Relaxed structures from a DFT study of an O vacancy near the interface of SiO2 on GaN(1-100)

They can include metastable forms and reference structures, such as a clean host or a free molecule. Learned potentials proposed many of the starting structures, and made any amorphous part.

A periodic cell (Ga80H4N80O69Si35, charge +2), relaxed in r2SCAN:
268
Lattice="12.7344 0 0 0 10.3688 0 -0.7418 0.9081 25.2844" pbc="T T T"
N 10.88 4.702 0.4
Ga 10.903 2.724 0.598
N 4.567 4.807 0.569
Ga 1.378 8.022 0.609
N 1.465 10.009 0.567
Ga 1.4 2.769 0.668
N 7.69 4.613 0.683
N 1.382 4.725 0.652
Ga 10.914 7.932 0.664
Ga 7.738 8.008 0.69
N 10.845 9.887 0.651
Ga 4.589 2.851 0.79
Ga 4.532 8.024 0.757
N 4.626 9.986 0.794
Ga 7.73 2.685 0.932
N 7.702 9.982 0.876
Ga 12.523 0.226 1.497
Ga 12.478 5.407 1.477
N 12.511 2.175 1.562
Ga 9.33 5.359 1.56
Ga 2.956 5.454 1.575
N 9.329 7.304 1.631
N 2.917 7.397 1.645
N 6.142 7.356 1.65
N 12.535 7.361 1.574
Ga 9.342 0.207 1.732
Ga 2.987 0.258 1.679
N 2.979 2.21 1.664
N 9.397 2.154 1.718
Ga 6.143 5.415 1.652
Ga 6.145 0.243 1.825
N 6.112 2.187 1.811
N 12.493 4.772 3.343
Ga 12.506 2.809 3.416
N 2.965 4.792 3.411
N 9.335 4.762 3.413
Ga 12.521 7.994 3.424
N 12.523 9.958 3.365
Ga 2.961 2.835 3.494
Ga 9.362 2.81 3.525
N 6.138 4.785 3.477
Ga 2.936 8.006 3.488
Ga 6.144 7.985 3.509
Ga 9.338 7.962 3.475
N 9.34 9.919 3.522
N 2.961 9.963 3.48
Ga 6.141 2.833 3.598
N 6.142 9.933 3.593
Ga 1.346 5.414 4.334
Ga 10.935 5.408 4.349
Ga 1.349 0.235 4.367
Ga 10.956 0.212 4.381
N 1.353 2.191 4.373
N 4.53 2.187 4.449
N 7.763 2.175 4.444
N 10.954 2.169 4.406
Ga 4.534 5.427 4.397
Ga 7.752 5.41 4.39
N 1.35 7.365 4.398
N 4.53 7.372 4.411
N 7.745 7.354 4.411
N 10.947 7.357 4.384
Ga 4.532 0.232 4.451
Ga 7.757 0.216 4.455
Ga 1.357 2.824 6.219
Ga 10.928 2.818 6.239
N 1.356 4.78 6.185
N 4.548 4.783 6.232
N 7.746 4.774 6.227
N 10.922 4.775 6.197
Ga 1.361 8.007 6.242
Ga 10.942 7.999 6.233
N 1.36 9.963 6.206
N 10.937 9.953 6.22
Ga 4.544 2.829 6.273
Ga 7.752 2.82 6.275
Ga 4.535 8.006 6.26
Ga 7.742 7.999 6.256
N 4.536 9.956 6.266
N 7.744 9.95 6.274
Ga 2.943 5.422 7.137
Ga 12.506 5.417 7.14
N 2.945 2.187 7.154
N 6.149 2.187 7.175
N 9.342 2.184 7.188
N 12.511 2.183 7.152
Ga 6.152 5.416 7.154
Ga 9.341 5.411 7.154
N -0.21 7.369 7.195
N 2.942 7.375 7.196
N 6.135 7.367 7.166
N 9.35 7.363 7.155
Ga 2.939 10.6 7.161
Ga 6.137 10.598 7.166
Ga 9.348 10.596 7.159
Ga 12.517 10.597 7.151
Ga -0.236 2.831 8.977
Ga 2.956 2.831 8.98
Ga 6.153 2.833 9.008
Ga 9.324 2.827 9.03
N -0.236 4.788 8.987
N 2.948 4.789 8.976
N 6.158 4.786 8.998
N 9.334 4.777 9.001
Ga -0.198 8.013 9.046
Ga 2.945 8.02 9.05
Ga 6.131 8.009 9.003
Ga 9.352 8.01 8.986
N -0.221 9.961 8.985
N 2.947 9.966 8.994
N 6.129 9.959 8.991
N 9.333 9.966 8.994
N 1.357 2.176 9.863
N 4.56 2.184 9.908
N 10.921 2.197 9.942
Ga 4.551 5.43 9.886
Ga 7.753 5.399 9.946
Ga 10.913 5.41 9.945
Ga 1.357 5.452 9.896
N 7.748 7.353 9.87
Ga 1.362 10.581 9.925
Ga 4.538 10.593 9.917
Ga 7.72 10.62 9.885
Ga 10.929 10.606 9.904
N 7.722 2.208 9.983
N 4.537 7.384 9.98
N 10.938 7.364 9.95
N 1.384 7.398 10.069
Ga 1.36 2.875 11.633
Ga 7.755 8.033 11.65
Ga 4.551 2.838 11.715
N 1.345 4.839 11.711
N 4.561 4.796 11.702
N 7.697 9.98 11.692
N 10.929 9.956 11.724
Ga 10.925 2.851 11.773
N 7.767 4.773 11.822
N 10.889 4.801 11.807
Ga 4.569 8.033 11.825
Ga 10.935 8.009 11.766
N 1.362 9.941 11.753
N 4.518 9.971 11.75
Ga 7.699 2.831 11.851
Ga 1.383 8.023 11.982
N 2.923 2.239 12.548
N -0.176 2.163 12.623
Ga 2.965 5.404 12.637
N 6.229 7.338 12.63
Ga 9.311 10.582 12.597
N 9.332 2.146 12.656
Ga -0.228 5.389 12.733
Ga 6.136 5.374 12.684
N 9.303 7.417 12.661
Ga -0.224 10.563 12.683
Ga 2.93 10.626 12.714
Ga 6.119 10.553 12.697
Ga 9.329 5.438 12.816
N 6.098 2.145 12.852
N -0.255 7.343 12.917
N 3.084 7.376 13.07
H 9.376 2.417 13.64
Si -0.004 2.802 14.244
Si 2.849 2.881 14.183
O 2.874 4.471 14.166
O 6.077 9.549 14.234
O 9.141 9.772 14.199
H 2.793 10.323 14.191
O -0.203 4.386 14.251
O 5.995 4.439 14.257
Si 6.356 7.973 14.266
Si 9.198 8.177 14.261
O -0.277 9.655 14.278
Si 5.72 2.874 14.447
Si 12.121 8.11 14.506
O 9.399 5.018 14.616
O 1.455 2.353 14.839
Si 3.596 7.498 14.795
O 4.218 2.371 14.87
O 7.808 7.6 14.912
O 11.568 1.998 15.034
O 5.17 7.114 14.975
O 10.587 7.744 14.952
O 3.611 8.953 15.605
O 6.486 2.338 15.774
O 2.77 6.507 15.774
O 0.145 7.487 15.794
Si 9.489 4.78 16.194
Si 11.117 2.312 16.539
O 10.768 3.877 16.641
O 8.209 3.957 16.733
O 9.85 1.357 16.859
Si 7.044 2.98 17.129
O 9.528 6.028 17.23
Si 3.853 9.165 17.176
Si 2.746 6.465 17.383
Si 0.068 7.658 17.399
O -0.391 1.994 17.529
O 0.379 9.227 17.704
O 2.822 10.286 17.7
O 1.245 6.665 17.939
O 3.695 7.705 17.885
O 5.312 9.604 17.922
O 7.482 1.698 18.036
O 3.359 5.131 18.067
Si 9.034 1.298 18.243
O 6.09 3.837 18.187
O 11.469 7.338 18.234
Si 10.082 6.611 18.615
Si 1.502 9.939 18.591
O 1.557 3.362 18.66
O 9.088 10.188 18.843
Si 0.382 2.292 18.893
O 8.915 7.623 19.14
O 9.675 2.392 19.236
Si 2.827 4.11 19.2
O 1.025 0.888 19.369
Si 5.557 9.465 19.48
O 4.044 3.057 19.56
Si 5.516 3.659 19.657
O 1.981 8.831 19.658
Si 8.663 9.027 19.845
O 10.352 5.643 19.913
O -0.57 2.93 20.012
O 6.99 9.186 20.046
Si 10.707 2.426 20.481
O 4.354 9.656 20.49
O 2.665 4.912 20.614
O 6.572 3.139 20.788
O 5.314 5.125 20.774
O 3.776 7.288 20.921
Si 2.995 8.71 20.874
O 10.878 0.913 20.965
O 8.146 5.252 21.218
O 9.44 9.139 21.248
Si 9.797 5.098 21.339
Si 3.77 5.765 21.404
O 10.121 3.521 21.505
Si 6.787 4.537 21.632
O 12.08 8.973 21.752
Si 10.758 9.928 21.835
O 2.094 8.996 22.145
O 10.386 5.811 22.683
Si 0.597 9.242 22.793
O 3.575 5.697 22.992
O 0.384 10.839 23.054
O 6.473 4.692 23.165
O 10.593 10.44 23.34
O 2.659 0.866 23.801
O 8.257 6.465 23.836
O 8.237 11.039 23.794
O 5.455 11.082 23.851
Si 9.863 6.456 24.103
O 5.616 6.847 24.059
O 0.528 8.39 24.146
Si 1.121 1.263 24.238
Si 9.76 1.038 24.303
O 0.806 2.826 24.337
Si 6.859 5.862 24.269
Si 4.032 6.58 24.316
O 10.338 7.948 24.348
O 10.094 2.605 24.354
Si 6.887 1.174 24.527
Si 4.049 1.287 24.484
O 4.088 2.885 24.515
O 3.43 8.043 24.455
H 7.095 8.683 24.469
O 7.001 2.756 24.62
H 0.66 5.981 24.974

A periodic cell (Ga80H4N80O69Si35, charge +1, net moment 1 μB), relaxed in r2SCAN:
268
Lattice="12.7344 0 0 0 10.3688 0 -0.7418 0.9081 25.2844" pbc="T T T"
N 10.882 4.701 0.399
Ga 10.906 2.724 0.594
N 4.568 4.799 0.585
Ga 1.381 8.027 0.592
N 1.467 10.017 0.573
Ga 1.404 2.773 0.674
N 7.692 4.609 0.685
N 1.385 4.728 0.655
Ga 10.919 7.935 0.661
Ga 4.532 8.016 0.748
Ga 7.74 8.008 0.688
N 10.852 9.889 0.655
Ga 4.592 2.848 0.797
N 4.629 9.979 0.8
Ga 7.732 2.684 0.93
N 7.708 9.981 0.881
Ga 12.527 0.228 1.496
Ga 12.477 5.412 1.471
N 12.513 2.179 1.566
Ga 6.146 5.413 1.648
Ga 9.331 5.358 1.552
Ga 2.96 5.458 1.575
N 9.332 7.304 1.631
N 2.916 7.401 1.647
N 12.541 7.364 1.575
Ga 9.348 0.208 1.728
Ga 2.99 0.255 1.677
N 2.982 2.208 1.672
N 9.401 2.155 1.719
N 6.144 7.355 1.651
Ga 6.149 0.24 1.824
N 6.117 2.183 1.817
N 12.495 4.776 3.343
Ga 12.508 2.813 3.415
N 2.966 4.795 3.415
N 9.337 4.765 3.412
Ga 12.525 7.997 3.42
N 12.525 9.961 3.368
Ga 2.963 2.838 3.496
Ga 9.365 2.813 3.523
N 6.141 4.787 3.479
Ga 2.937 8.009 3.485
Ga 6.145 7.985 3.506
Ga 9.34 7.964 3.471
N 9.344 9.921 3.524
N 2.963 9.966 3.484
Ga 6.144 2.835 3.599
N 6.144 9.934 3.597
Ga 1.348 5.418 4.333
Ga 10.937 5.412 4.346
Ga 1.351 0.238 4.367
Ga 10.958 0.215 4.38
N 1.355 2.196 4.376
N 7.767 2.178 4.446
N 10.956 2.173 4.408
Ga 4.537 5.429 4.396
Ga 7.755 5.413 4.388
N 1.352 7.369 4.4
N 4.532 7.375 4.412
N 7.747 7.357 4.411
N 10.95 7.361 4.384
Ga 4.535 0.234 4.451
Ga 7.761 0.218 4.454
N 4.534 2.19 4.452
Ga 1.359 2.829 6.22
Ga 10.93 2.823 6.239
N 1.357 4.786 6.186
N 4.55 4.787 6.233
N 7.748 4.779 6.228
N 10.924 4.78 6.197
Ga 1.363 8.011 6.243
Ga 10.944 8.003 6.232
N 1.362 9.968 6.208
N 10.939 9.958 6.221
Ga 4.546 2.834 6.274
Ga 7.754 2.825 6.275
Ga 4.537 8.01 6.26
Ga 7.744 8.003 6.255
N 4.537 9.96 6.267
N 7.746 9.955 6.274
Ga 2.945 5.427 7.138
Ga 12.508 5.423 7.141
N 2.947 2.192 7.154
N 6.152 2.191 7.176
N 9.344 2.189 7.188
N 12.512 2.188 7.153
Ga 6.153 5.421 7.155
Ga 9.342 5.416 7.154
N -0.209 7.375 7.196
N 2.943 7.38 7.197
N 6.136 7.372 7.166
N 9.352 7.369 7.154
Ga 2.941 10.605 7.162
Ga 6.139 10.602 7.166
Ga 9.35 10.601 7.159
Ga 12.519 10.602 7.152
Ga -0.234 2.837 8.979
Ga 2.959 2.836 8.981
Ga 6.154 2.838 9.01
Ga 9.325 2.833 9.031
N -0.234 4.794 8.987
N 2.95 4.794 8.975
N 6.159 4.791 8.998
N 9.335 4.784 9.001
Ga -0.196 8.019 9.049
Ga 6.129 8.013 9.006
Ga 9.352 8.015 8.988
N -0.22 9.967 8.985
N 2.947 9.971 8.994
N 6.129 9.964 8.99
N 9.334 9.972 8.992
Ga 2.945 8.025 9.053
N 1.36 2.181 9.861
N 4.562 2.189 9.907
N 10.922 2.204 9.941
Ga 4.552 5.435 9.891
Ga 7.752 5.404 9.949
Ga 10.914 5.417 9.947
Ga 1.359 5.46 9.897
N 7.748 7.358 9.868
N 10.938 7.371 9.949
Ga 1.364 10.586 9.929
Ga 4.539 10.597 9.92
Ga 7.72 10.625 9.885
Ga 10.93 10.613 9.904
N 7.724 2.213 9.982
N 4.537 7.388 9.983
N 1.385 7.404 10.07
Ga 1.365 2.882 11.633
Ga 4.554 2.842 11.719
N 1.349 4.845 11.708
N 4.561 4.8 11.703
Ga 7.75 8.037 11.652
N 4.517 9.971 11.747
N 7.697 9.984 11.687
N 10.929 9.964 11.721
Ga 10.928 2.859 11.775
N 7.767 4.778 11.82
N 10.889 4.808 11.805
Ga 4.562 8.033 11.839
Ga 10.934 8.017 11.768
N 1.363 9.947 11.754
Ga 7.699 2.836 11.855
Ga 1.389 8.028 11.996
N 2.926 2.237 12.543
N -0.173 2.172 12.615
Ga 2.966 5.416 12.646
N 6.227 7.34 12.628
Ga 9.31 10.587 12.596
N 9.334 2.152 12.655
Ga -0.226 5.401 12.729
Ga 6.135 5.378 12.691
N 9.3 7.426 12.655
Ga -0.224 10.571 12.684
Ga 2.933 10.625 12.722
Ga 6.119 10.553 12.697
N 6.1 2.145 12.846
Ga 9.328 5.447 12.819
N -0.26 7.352 12.91
N 3.076 7.38 13.08
H 9.38 2.418 13.64
Si 0.002 2.813 14.239
Si 2.854 2.877 14.182
O -0.184 4.398 14.241
O 2.879 4.464 14.159
O 6.07 9.548 14.225
O 9.13 9.778 14.193
H 2.814 10.31 14.198
O 6.001 4.43 14.254
Si 6.344 7.973 14.273
Si 9.189 8.183 14.261
O -0.285 9.662 14.271
Si 5.728 2.866 14.453
Si 12.117 8.116 14.508
O 9.395 5.04 14.611
O 1.457 2.35 14.828
Si 3.585 7.502 14.838
O 4.222 2.365 14.861
O 7.802 7.601 14.904
O 10.581 7.754 14.944
O 11.561 2.026 15.014
O 5.163 7.099 14.962
O 3.611 8.943 15.633
O 6.495 2.315 15.764
O 2.763 6.476 15.782
O 0.14 7.479 15.78
Si 9.469 4.795 16.195
Si 11.113 2.344 16.525
O 10.768 3.911 16.623
O 8.199 3.944 16.694
O 9.854 1.384 16.819
Si 7.064 2.942 17.128
O 9.472 6.04 17.231
Si 3.877 9.171 17.224
Si 2.706 6.447 17.401
Si 0.048 7.642 17.394
O -0.393 2.019 17.503
O 0.375 9.202 17.69
O 2.795 10.28 17.7
O 1.184 6.601 17.92
O 3.595 7.703 17.894
O 5.305 9.551 17.933
O 7.528 1.674 18.018
O 3.337 5.124 18.103
Si 9.076 1.283 18.229
O 6.11 3.795 18.185
O 11.427 7.343 18.195
O 1.581 3.307 18.628
Si 10.032 6.652 18.608
Si 1.495 9.912 18.596
O 9.247 10.186 18.82
Si 0.379 2.276 18.878
O 8.887 7.665 19.142
O 9.708 2.404 19.207
Si 2.834 4.057 19.206
O 0.965 0.857 19.359
O 4.06 3.009 19.535
Si 5.594 8.967 19.472
Si 5.529 3.598 19.651
O 1.925 8.816 19.685
Si 8.649 9.094 19.839
O 10.322 5.675 19.9
O -0.557 2.952 19.992
O 7.064 9.41 20.041
Si 10.718 2.452 20.466
O 4.377 9.532 20.474
O 2.646 4.775 20.66
O 6.598 3.137 20.792
O 5.282 5.085 20.796
Si 3.013 8.705 20.856
O 10.895 0.961 21.004
O 3.598 7.192 20.956
O 8.124 5.276 21.224
O 9.48 9.155 21.233
Si 9.772 5.122 21.319
Si 3.719 5.694 21.424
O 10.117 3.55 21.481
Si 6.763 4.55 21.62
O -0.629 8.998 21.743
Si 10.776 9.944 21.822
O 2.12 9.044 22.146
O 10.369 5.82 22.676
Si 0.629 9.264 22.771
O 3.578 5.627 23.028
O 0.385 10.859 23.06
O 6.484 4.691 23.169
O 10.606 10.427 23.348
O 2.661 0.876 23.819
O 8.247 11.032 23.807
O 8.251 6.487 23.858
O 5.461 11.075 23.866
Si 9.86 6.461 24.095
O 5.608 6.842 24.077
O 0.537 8.411 24.135
Si 1.123 1.274 24.239
Si 9.774 1.031 24.296
O 0.812 2.838 24.346
Si 6.856 5.86 24.264
Si 4.025 6.555 24.313
O 10.105 2.601 24.356
O 10.352 7.944 24.358
Si 6.895 1.169 24.526
Si 4.057 1.285 24.487
O 4.105 2.882 24.528
O 3.412 8.014 24.466
H 7.091 8.687 24.468
O 7.01 2.751 24.624
H 0.665 5.98 24.975

A periodic cell (Ga80H4N80O69Si35, charge +2), relaxed in HSE06:
268
Lattice="12.7344 0 0 0 10.3688 0 -0.7418 0.9081 25.2844" pbc="T T T"
N 10.879 4.698 0.41
Ga 10.9 2.718 0.605
N 4.567 4.801 0.576
Ga 1.377 8.02 0.612
N 1.462 10.007 0.575
Ga 1.398 2.764 0.674
N 7.691 4.609 0.689
N 1.381 4.72 0.659
Ga 10.912 7.927 0.672
Ga 7.735 8.006 0.701
N 10.843 9.883 0.656
Ga 4.586 2.843 0.795
Ga 4.531 8.017 0.763
N 4.622 9.98 0.799
Ga 7.727 2.679 0.932
N 7.698 9.981 0.883
Ga 12.52 0.223 1.503
Ga 12.478 5.404 1.484
N 12.508 2.172 1.566
Ga 2.955 5.45 1.579
Ga 9.329 5.355 1.564
N 9.328 7.3 1.635
N 2.914 7.393 1.648
N 12.535 7.359 1.579
Ga 9.339 0.205 1.734
Ga 2.985 0.254 1.682
N 2.977 2.206 1.669
N 9.392 2.151 1.72
Ga 6.142 5.411 1.655
N 6.139 7.352 1.656
Ga 6.14 0.242 1.827
N 6.11 2.185 1.814
N 12.492 4.769 3.347
Ga 12.504 2.806 3.419
N 2.964 4.79 3.414
N 9.334 4.759 3.416
Ga 12.521 7.991 3.427
N 12.521 9.956 3.369
Ga 2.959 2.832 3.497
Ga 9.359 2.807 3.527
N 6.137 4.782 3.479
Ga 2.935 8.002 3.49
Ga 6.141 7.981 3.513
Ga 9.337 7.959 3.479
N 9.339 9.917 3.524
N 2.959 9.961 3.483
Ga 6.139 2.83 3.6
N 6.139 9.931 3.595
Ga 1.346 5.41 4.337
Ga 1.348 0.232 4.369
Ga 10.953 0.209 4.383
N 1.352 2.189 4.374
N 4.529 2.185 4.45
N 7.761 2.173 4.444
N 10.951 2.167 4.406
Ga 4.534 5.423 4.399
Ga 7.751 5.407 4.392
Ga 10.934 5.405 4.351
N 1.349 7.363 4.4
N 4.529 7.369 4.412
N 7.743 7.351 4.412
N 10.946 7.355 4.385
Ga 4.531 0.229 4.453
Ga 7.755 0.213 4.456
Ga 1.356 2.821 6.22
Ga 10.927 2.816 6.239
N 1.355 4.779 6.187
N 4.548 4.781 6.233
N 7.746 4.772 6.229
N 10.922 4.773 6.198
Ga 1.361 8.004 6.243
Ga 10.941 7.996 6.234
N 1.359 9.961 6.207
N 10.937 9.951 6.22
Ga 4.543 2.827 6.273
Ga 7.751 2.817 6.275
Ga 4.534 8.003 6.261
Ga 7.742 7.996 6.256
N 7.743 9.948 6.274
N 4.535 9.954 6.267
Ga 2.942 5.419 7.137
Ga 12.506 5.415 7.141
Ga 12.517 10.594 7.15
N 2.944 2.185 7.154
N 6.148 2.185 7.174
N 9.341 2.182 7.186
N 12.51 2.181 7.151
Ga 6.151 5.414 7.153
Ga 9.341 5.408 7.154
N -0.211 7.367 7.194
N 2.941 7.373 7.195
N 6.134 7.365 7.164
N 9.35 7.362 7.154
Ga 2.939 10.598 7.16
Ga 6.136 10.595 7.164
Ga 9.347 10.593 7.157
Ga -0.236 2.829 8.975
Ga 2.956 2.829 8.979
Ga 6.152 2.832 9.006
Ga 9.324 2.825 9.027
N -0.235 4.787 8.987
N 2.948 4.787 8.975
N 6.158 4.785 8.997
N 9.334 4.776 9
Ga -0.198 8.011 9.044
Ga 2.945 8.018 9.048
Ga 6.131 8.007 9
Ga 9.352 8.008 8.985
N -0.221 9.959 8.983
N 2.947 9.965 8.992
N 6.129 9.958 8.989
N 9.333 9.965 8.991
N 1.357 2.176 9.862
N 4.56 2.184 9.905
N 10.922 2.197 9.938
Ga 4.55 5.428 9.882
Ga 7.753 5.397 9.943
Ga 10.913 5.409 9.943
Ga 1.357 5.45 9.894
N 7.748 7.352 9.867
N 10.938 7.363 9.948
Ga 1.363 10.58 9.921
Ga 4.539 10.591 9.913
Ga 7.72 10.619 9.881
Ga 10.929 10.605 9.899
N 7.722 2.207 9.979
N 4.537 7.383 9.977
N 1.384 7.396 10.067
Ga 1.36 2.875 11.632
Ga 7.754 8.034 11.645
Ga 4.553 2.838 11.712
N 1.346 4.839 11.709
N 4.561 4.795 11.697
N 1.363 9.939 11.748
N 4.52 9.969 11.745
N 7.697 9.98 11.686
N 10.93 9.955 11.718
Ga 7.701 2.83 11.846
Ga 10.926 2.85 11.768
N 7.769 4.773 11.818
N 10.889 4.801 11.805
Ga 4.571 8.032 11.821
Ga 10.936 8.009 11.763
Ga 1.383 8.022 11.978
N 2.925 2.239 12.541
N 9.333 2.144 12.646
N -0.177 2.162 12.62
Ga 2.967 5.4 12.635
N 6.23 7.337 12.622
Ga 9.311 10.58 12.588
Ga -0.227 5.387 12.729
Ga 6.136 5.372 12.675
N 9.303 7.419 12.653
Ga -0.223 10.56 12.675
Ga 2.932 10.624 12.705
Ga 6.121 10.552 12.691
N 6.1 2.146 12.848
Ga 9.329 5.44 12.813
N -0.255 7.342 12.91
N 3.087 7.374 13.063
H 9.378 2.41 13.629
Si 0.002 2.799 14.239
Si 2.852 2.877 14.175
O -0.197 4.38 14.242
O 5.987 4.438 14.243
O 2.875 4.463 14.159
Si 9.196 8.18 14.25
O 6.079 9.545 14.222
O 9.138 9.771 14.188
H 2.8 10.318 14.189
Si 6.358 7.973 14.255
O -0.278 9.651 14.265
Si 5.718 2.877 14.441
Si 12.118 8.111 14.497
O 9.393 5.035 14.616
O 1.46 2.35 14.828
Si 3.602 7.501 14.787
O 4.22 2.367 14.858
O 7.808 7.605 14.9
O 10.586 7.751 14.937
O 11.579 2.002 15.038
O 5.173 7.115 14.962
O 3.622 8.95 15.601
O 6.478 2.361 15.777
O 2.775 6.51 15.763
O 0.135 7.493 15.79
Si 9.483 4.794 16.19
Si 11.121 2.323 16.537
O 10.755 3.881 16.626
O 8.195 3.987 16.728
O 9.863 1.363 16.864
Si 7.042 3.002 17.128
O 9.539 6.031 17.238
Si 3.857 9.157 17.172
Si 2.746 6.464 17.37
Si 0.069 7.659 17.393
O -0.386 2.026 17.528
O 0.386 9.223 17.704
O 2.826 10.278 17.687
O 1.247 6.666 17.921
O 3.694 7.699 17.875
O 5.308 9.594 17.933
O 7.493 1.724 18.027
O 3.355 5.133 18.062
Si 9.038 1.311 18.241
O 6.093 3.85 18.195
O 11.477 7.338 18.235
Si 10.089 6.621 18.619
Si 1.51 9.939 18.582
O 1.564 3.368 18.675
O 9.069 10.201 18.837
Si 0.39 2.299 18.892
O 8.925 7.639 19.133
O 9.685 2.391 19.24
Si 2.833 4.12 19.203
O 1.031 0.891 19.348
Si 5.557 9.46 19.486
O 4.052 3.074 19.565
Si 5.521 3.677 19.663
O 1.995 8.843 19.656
Si 8.661 9.037 19.839
O 10.352 5.664 19.924
O -0.56 2.924 20.017
O 6.989 9.182 20.045
Si 10.714 2.431 20.483
O 4.361 9.653 20.499
O 2.677 4.924 20.615
O 6.574 3.155 20.792
O 5.322 5.135 20.782
O 3.775 7.295 20.934
Si 2.997 8.716 20.879
O 10.88 0.924 20.977
O 8.152 5.257 21.224
O 9.441 9.155 21.238
Si 9.801 5.107 21.344
Si 3.776 5.773 21.411
O 10.132 3.533 21.498
Si 6.793 4.548 21.637
O 12.075 8.982 21.76
Si 10.756 9.937 21.837
O 2.087 9.003 22.141
O 10.382 5.808 22.696
Si 0.594 9.245 22.797
O 3.586 5.696 22.996
O 0.38 10.838 23.067
O 6.49 4.698 23.171
O 10.578 10.44 23.342
O 2.653 0.862 23.812
O 8.23 11.034 23.808
O 8.259 6.471 23.852
O 5.448 11.075 23.861
Si 9.864 6.452 24.116
O 5.618 6.842 24.071
O 0.534 8.394 24.148
Si 1.118 1.259 24.249
Si 9.751 1.033 24.311
O 0.803 2.819 24.347
Si 6.863 5.864 24.278
Si 4.036 6.573 24.325
O 10.082 2.597 24.365
O 10.344 7.938 24.364
Si 6.879 1.167 24.535
Si 4.044 1.281 24.492
O 4.081 2.875 24.524
O 3.433 8.032 24.466
H 7.087 8.684 24.472
O 6.987 2.747 24.624
H 0.658 5.973 24.982
